Relaxed surfaces of NiB (Cmcm)

Miller indices refer to the conventional cell with roughly a = 2.9 Å, b = 7.3 Å, c = 2.9 Å. A slab's termination, or an adsorbate's site, needn't be the most stable one. Unless it was free, the lattice is the bulk crystal's, which may come from another functional.

A (111) slab with O added as an adsorbate (B16Ni16O), relaxed in RPBE with the first 16 atoms held:
33
Lattice="2.8858 4.0762 0 -5.1006 4.0762 0 0 0 20.8185" pbc="T T F"
B -4.083 3.84 5.818
B -0.09 3.84 5.818
Ni 0.964 1.876 5.982
Ni -0.143 5.952 5.982
B -1.049 2.443 6.296
Ni -2.135 4.312 6.286
Ni 1.858 4.312 6.286
B -2.156 6.519 6.296
B -0.132 1.608 7.7
B -1.24 5.684 7.7
Ni -4.104 3.779 7.957
Ni -0.111 3.779 7.957
Ni -2.11 2.15 8.385
Ni -3.217 6.226 8.385
B -2.119 4.328 8.504
B 1.874 4.328 8.504
B -1.182 3.491 9.822
B -2.313 7.556 9.805
Ni -1.208 5.655 9.94
Ni -0.115 1.587 9.978
Ni -3.209 4.052 10.296
Ni 0.799 4.02 10.406
B -2.089 2.122 10.597
B -3.226 6.198 10.612
Ni -2.257 7.573 11.921
B -1.197 1.273 11.96
Ni -1.233 3.49 11.968
B -2.252 5.373 11.961
Ni -0.304 6.006 12.298
Ni 0.839 1.744 12.407
B -3.234 3.996 12.476
B 0.868 4.187 12.901
O 0.402 3.339 13.772
